Relaxed point defects in LaSrGeAlO6 (R3)

Each is one defect in a periodic cell, named by the atoms that it adds and removes. Nearby atoms may have rearranged, and its site needn't be the most stable one. Unless it was free, the lattice is the bulk crystal's, which may come from another functional.

One interstitial Au atom (Al8AuGe8La8O48Sr8, charge +3), loosely relaxed in r2SCAN:
81
Lattice="-5.373 3.1021 8.7669 -5.373 -3.1021 -8.7669 0 -6.2042 8.7669" pbc="T T T"
La -5.385 -3.122 -5.476
Ge -8.056 -1.56 -4.359
O -5.32 -4.618 -3.353
O -4.074 -2.275 -3.291
O -6.742 -2.295 -3.209
Al -5.501 -3.1 -2.165
La -5.39 -6.238 -1.098
O -6.68 -3.943 -1.077
O -4.074 -3.947 -1.081
La -8.056 -1.535 -1.073
O -5.337 -1.552 -1.019
La -2.689 -0.993 -0.67
Ge -8.06 -4.641 0.013
Ge -2.691 -4.727 0.142
O -5.373 -7.692 1.047
O -8.07 -3.031 0.984
O -4.075 -5.412 1.099
Sr -5.376 -3.094 1.12
O -2.701 -3.057 1.05
O -6.746 -0.725 1.131
O -6.757 -5.378 1.191
O -9.422 -0.72 1.196
O -4.061 -0.681 1.222
O -1.334 -0.674 1.198
Al -5.372 -6.201 2.213
Al -8.06 -1.568 2.157
Al -2.687 -1.559 2.301
O -4.026 -7.028 3.243
La -8.063 -4.774 3.249
O -9.407 -2.459 3.213
O -6.68 -2.426 3.193
O -6.686 -7.024 3.317
O -5.287 -4.696 3.341
La -2.683 -4.622 3.332
O -4 -2.362 3.322
O -1.329 -2.361 3.269
La -5.372 -0.024 3.301
O -8.049 -0.063 3.416
O -2.667 -0.034 3.385
Ge -2.68 -7.672 4.281
Ge -5.346 -3.134 4.381
Ge -0.028 -3.136 4.379
Sr -8.056 -2.098 5.109
O -2.701 -6.172 5.443
O -5.455 -1.529 5.435
O -8.081 -6.209 5.461
Sr -5.382 -6.187 5.499
O -6.694 -3.974 5.463
O -9.47 -3.943 5.541
O -1.378 -3.825 5.485
Sr -2.685 -1.552 5.5
O -6.674 0.843 5.5
O -4.049 0.803 5.486
O -4.048 -3.822 5.551
Al -8.057 -4.707 6.597
Al -2.687 -4.57 6.558
Au -8.057 -0.02 6.583
Al -5.24 0.008 6.595
O -4.017 -0.821 7.64
O -9.353 -5.467 7.709
O -6.716 -5.458 7.658
O -1.301 -5.363 7.674
O -4.042 -5.349 7.715
O -8.025 -3.086 7.696
La -5.361 -3.131 7.673
O -2.659 -3.103 7.733
O -6.662 -0.819 7.714
O -5.37 1.548 7.753
Ge -10.674 -6.171 8.812
Ge -5.443 -6.174 8.812
O -5.404 -4.597 9.821
Sr -8.055 -4.656 9.871
O -6.735 -2.296 9.95
O -4.049 -2.281 9.88
Sr -5.366 0.007 9.889
Sr -2.683 -4.535 9.954
Al -5.373 -3.102 10.977
O -4.006 -3.905 12.033
O -6.668 -3.939 12.058
O -5.4 -1.606 12.12
Sr -5.366 -3.086 14.27

One interstitial Au atom (Al8AuGe8La8O48Sr8, charge +1), loosely relaxed in r2SCAN:
81
Lattice="-5.373 3.1021 8.7669 -5.373 -3.1021 -8.7669 0 -6.2042 8.7669" pbc="T T T"
La -5.422 -3.089 -5.482
O -4.012 -2.467 -3.464
O -6.689 -2.288 -3.366
O -5.542 -4.684 -3.211
Al -5.246 -2.935 -2.244
Au -7.041 -4.812 -1.425
O -4.961 -1.342 -1.307
O -4.002 -3.934 -1.168
La -8.146 -1.495 -1.124
La -2.637 -1.542 -1.117
La -5.018 -6.477 -1.045
O -6.459 -3.03 -0.941
Ge -2.7 -4.637 -0.013
Ge -0.031 -0.045 0.018
O -4.1 -5.47 1.025
O -6.728 -0.892 0.981
O -5.463 -7.746 1.062
Sr -5.36 -3.114 1.144
O -2.764 -3.105 1.08
O -1.382 -0.814 1.054
O -4.05 -0.734 1.088
O -9.453 -0.714 1.161
O -6.901 -5.349 1.292
O -8.313 -3.067 1.253
Al -2.736 -1.544 2.113
Al -5.432 -6.202 2.194
Al -8.102 -1.525 2.225
O -4.049 -7.025 3.234
O -4.138 -2.275 3.2
O -7.909 0.029 3.224
La -5.416 0.015 3.22
O -2.681 0.02 3.218
O -6.755 -6.947 3.294
O -5.324 -4.663 3.269
La -2.736 -4.677 3.271
O -6.789 -2.394 3.28
O -1.423 -2.358 3.257
La -8.109 -4.668 3.421
O -9.487 -2.181 3.413
Ge -5.421 -3.12 4.346
Ge -0.063 -3.095 4.411
Ge -8.069 1.539 4.359
Ge -2.699 1.546 4.368
Sr -2.93 -1.517 5.089
Sr -5.367 -6.186 5.423
O -1.385 -3.983 5.394
O -6.727 -3.933 5.441
O -4.047 -3.852 5.402
O -2.794 -6.258 5.49
O -8.12 -6.215 5.469
O -9.401 -3.874 5.524
Sr -8.057 -1.552 5.478
O -5.439 -1.571 5.46
O -4.026 0.714 5.472
O -6.719 0.806 5.489
Al -2.704 -4.713 6.521
Al -7.986 -4.705 6.558
Al -5.402 -0.023 6.579
O -6.71 -5.5 7.621
O -1.305 -5.517 7.611
La -5.363 -3.143 7.641
O -9.35 -5.469 7.707
O -4.062 -5.282 7.714
O -2.803 -3.324 7.659
O -7.964 -3.155 7.683
O -6.748 -0.752 7.681
O -5.309 1.525 7.69
O -4.154 -0.846 7.762
Ge -5.354 -6.217 8.719
Ge -2.981 -1.485 9.133
Sr -2.72 -4.66 9.848
Sr -8.041 -4.682 9.889
O -5.504 -4.707 9.904
O -4.203 -2.478 9.876
O -6.803 -2.296 9.921
Sr -5.508 0.028 9.909
Al -5.457 -3.122 11.002
O -5.3 -1.514 12.049
O -4.087 -3.927 12.072
O -6.758 -3.794 12.105
Sr -5.393 -3.133 14.229

One interstitial Au atom (Al8AuGe8La8O48Sr8, charge -1), relaxed in r2SCAN:
81
Lattice="-5.373 3.1021 8.7669 -5.373 -3.1021 -8.7669 0 -6.2042 8.7669" pbc="T T T"
La -5.409 -3.17 -5.416
Ge -2.719 -1.568 -4.383
O -4.084 -2.451 -3.531
O -5.395 -4.7 -3.438
O -6.687 -2.207 -3.221
Al -5.113 -2.476 -2.074
Au -6.545 -4.264 -1.611
O -4.382 -0.946 -1.648
La -5.304 -6.572 -1.059
O -3.962 -3.728 -1.149
La -8.205 -1.599 -1.09
La -2.442 -1.657 -0.974
O -6.074 -1.906 -0.613
Ge -5.347 -0.14 -0.142
Ge -2.753 -4.686 -0.016
O -4.157 -5.452 0.99
O -5.441 -7.794 1.057
O -2.719 -3.162 1.11
O -8.192 -3.114 1.089
O -4.045 -0.798 1.06
O -1.36 -0.841 1.137
Sr -5.427 -3.209 1.193
O -9.457 -0.777 1.183
O -6.86 -5.465 1.29
O -6.752 -0.674 1.276
Al -5.425 -6.257 2.185
Al -8.09 -1.58 2.207
Al -2.742 -1.607 2.176
O -4.014 -7.003 3.182
O -4.136 -2.357 3.218
La -5.472 -0.011 3.172
O -6.705 -7.074 3.307
La -8.144 -4.688 3.285
O -5.354 -4.701 3.297
La -2.715 -4.721 3.282
O -6.812 -2.468 3.263
O -1.439 -2.451 3.262
O -9.454 -2.424 3.283
O -8.044 -0.063 3.344
O -2.689 -0.069 3.321
Ge -0.073 -3.176 4.392
Ge -5.467 -3.129 4.363
Ge -2.702 1.514 4.392
Sr -2.968 -1.663 5.248
Sr -5.441 -6.084 5.329
O -8.14 -6.196 5.403
O -2.73 -6.146 5.362
O -5.493 -1.543 5.373
O -9.474 -3.947 5.534
O -6.781 -3.908 5.463
O -1.403 -3.941 5.481
O -4.1 -3.843 5.469
Sr -8.155 -1.577 5.482
O -4.036 0.733 5.5
O -6.754 0.801 5.551
Al -5.408 -0.091 6.545
Al -8.059 -4.724 6.551
Al -2.763 -4.68 6.598
O -1.334 -5.569 7.645
O -6.738 -5.543 7.613
O -4.145 -0.937 7.623
O -9.394 -5.553 7.696
O -8.107 -3.17 7.682
La -5.418 -3.154 7.727
O -2.611 -3.209 7.745
O -6.735 -0.858 7.686
O -4.111 -5.042 7.841
O -5.338 1.442 7.751
Ge -2.759 -1.62 8.823
Ge -5.387 3.011 8.833
Sr -8.039 -4.726 9.88
O -5.472 -4.681 9.888
Sr -2.757 -4.689 9.884
O -6.825 -2.365 9.912
O -4.122 -2.36 9.87
Sr -5.407 -0.09 9.908
Al -5.428 -3.176 10.957
O -4.046 -3.956 12.034
O -6.729 -3.936 12.083
O -5.402 -1.634 12.081
Sr -5.418 -3.173 14.209

One interstitial Au atom (Al8AuGe8La8O48Sr8, atomic moments summing to 0.9 μB), loosely relaxed in r2SCAN:
81
Lattice="-5.373 3.1021 8.7669 -5.373 -3.1021 -8.7669 0 -6.2042 8.7669" pbc="T T T"
La -5.41 -3.025 -5.629
O -4.494 -3.475 -3.727
O -6.819 -2.403 -3.172
O -5.824 -5.126 -2.908
Au -4.109 -1.653 -2.767
Al -5.543 -3.507 -2.251
O -4.016 -3.906 -1.123
La -7.964 -1.553 -1.087
La -5.339 -6.292 -0.992
O -5.418 -1.489 -1.03
O -6.698 -3.806 -0.92
La -2.359 -1.543 -0.807
Ge -8.04 -4.652 0.012
Ge -2.684 -4.641 -0.006
O -4.066 -5.391 1.035
O -6.722 -0.746 1.023
O -5.376 -7.723 1.082
O -8.111 -3.099 1.14
Sr -5.339 -3.055 1.074
O -2.662 -3.074 1.115
O -1.298 -0.746 1.112
O -6.768 -5.426 1.191
O -9.392 -0.737 1.175
O -4.005 -0.749 1.151
Al -5.343 -6.154 2.199
Al -8.026 -1.518 2.212
Al -2.665 -1.531 2.26
O -3.913 -6.912 3.151
O -6.628 -2.267 3.214
O -7.865 0.056 3.234
La -2.658 -4.65 3.272
La -8.095 -4.585 3.269
O -5.315 -4.588 3.272
O -3.964 -2.311 3.33
O -1.27 -2.269 3.283
La -5.323 0.037 3.263
O -2.646 0.036 3.284
O -6.621 -6.973 3.371
O -9.336 -2.35 3.389
Ge -8.027 -7.745 4.405
Ge -0.022 -3.125 4.429
Ge -5.365 -3.027 4.356
O -1.45 -4.058 5.258
O -2.647 -6.063 5.36
Sr -5.599 -5.831 5.373
O -6.819 -3.785 5.372
O -4.05 0.807 5.414
O -8.057 -6.191 5.508
Sr -7.936 -1.552 5.502
Sr -2.784 -1.584 5.469
O -5.386 -1.501 5.458
O -6.645 0.837 5.533
O -9.463 -3.915 5.557
O -4.134 -3.804 5.574
Al -8.072 -4.606 6.587
Al -2.671 -4.646 6.554
Al -5.311 0.029 6.562
O -1.241 -5.451 7.641
O -6.633 -5.308 7.623
O -3.97 -0.774 7.626
O -9.299 -5.418 7.745
O -3.943 -5.365 7.734
O -7.986 -3.076 7.678
La -5.349 -3.066 7.697
O -2.575 -3.095 7.661
O -6.648 -0.745 7.728
O -5.248 1.554 7.731
Ge -10.641 -6.177 8.778
Ge -5.316 -6.154 8.754
O -4.06 -2.331 9.771
Sr -7.981 -4.631 9.851
O -5.352 -4.632 9.869
Sr -2.67 -4.618 9.87
O -6.741 -2.304 9.906
Sr -5.309 0.001 9.92
Al -5.321 -3.071 10.948
O -3.921 -3.819 12.011
O -5.266 -1.518 12.008
O -6.57 -3.845 12.066
Ge -7.911 -4.598 13.046
Sr -5.337 -3.09 14.237

One interstitial Au atom (Al8AuGe8La8O48Sr8, charge +2, atomic moments summing to 0.9 μB), loosely relaxed in r2SCAN:
81
Lattice="-5.373 3.1021 8.7669 -5.373 -3.1021 -8.7669 0 -6.2042 8.7669" pbc="T T T"
La -5.367 -3.113 -5.466
Ge -8.06 -1.564 -4.352
O -5.335 -4.62 -3.355
O -4.169 -2.227 -3.388
O -6.773 -2.297 -3.18
Al -5.471 -3.096 -2.17
La -5.377 -6.214 -1.083
O -6.69 -3.932 -1.08
La -8.056 -1.55 -1.083
O -4.131 -4 -1.034
O -5.317 -1.555 -1.017
La -2.687 -1.015 -0.687
Ge -8.06 -4.638 0.008
Ge -2.684 -4.711 0.116
O -5.374 -7.689 1.045
O -8.074 -3.033 0.991
O -2.707 -3.043 1.048
O -4.06 -5.406 1.115
Sr -5.372 -3.101 1.11
O -6.742 -0.731 1.125
O -6.762 -5.379 1.199
O -9.426 -0.724 1.196
O -4.063 -0.677 1.224
O -1.338 -0.669 1.192
Al -5.359 -6.2 2.212
Al -8.057 -1.565 2.158
Al -2.688 -1.557 2.296
O -3.993 -7.002 3.217
La -8.066 -4.764 3.249
O -9.399 -2.462 3.22
O -6.681 -2.427 3.198
O -6.678 -7.03 3.323
O -5.291 -4.697 3.347
La -2.683 -4.644 3.319
O -4.002 -2.363 3.32
O -1.327 -2.364 3.263
La -5.377 -0.004 3.318
O -8.038 -0.069 3.396
O -2.659 -0.036 3.387
Ge -2.69 -7.691 4.311
Ge -5.344 -3.132 4.382
Ge -0.029 -3.134 4.379
Sr -8.065 -2.068 5.126
O -8.086 -6.196 5.446
O -2.705 -6.163 5.45
O -5.457 -1.53 5.433
O -6.621 0.876 5.441
Sr -5.38 -6.191 5.505
O -6.702 -3.967 5.457
O -9.47 -3.931 5.549
O -1.377 -3.825 5.484
Sr -2.685 -1.547 5.502
O -4.045 0.8 5.495
O -4.053 -3.819 5.558
Al -8.057 -4.706 6.601
Al -2.686 -4.573 6.559
Au -8.057 -0.013 6.587
Al -5.275 0.004 6.603
O -6.711 -5.469 7.649
O -3.988 -0.803 7.62
O -9.354 -5.479 7.703
O -4.035 -5.352 7.72
O -1.296 -5.367 7.669
O -8.017 -3.11 7.703
La -5.358 -3.124 7.676
O -2.651 -3.104 7.734
O -6.571 -0.901 7.796
O -5.376 1.545 7.757
Ge -10.678 -6.171 8.811
Ge -5.436 -6.174 8.809
O -5.415 -4.594 9.818
Sr -8.06 -4.65 9.872
Sr -2.684 -4.544 9.944
O -4.06 -2.278 9.872
Sr -5.374 0.005 9.889
O -6.768 -2.304 9.989
Al -5.388 -3.103 10.979
O -4.003 -3.909 12.024
O -6.684 -3.933 12.053
O -5.385 -1.608 12.124
Sr -5.37 -3.093 14.265
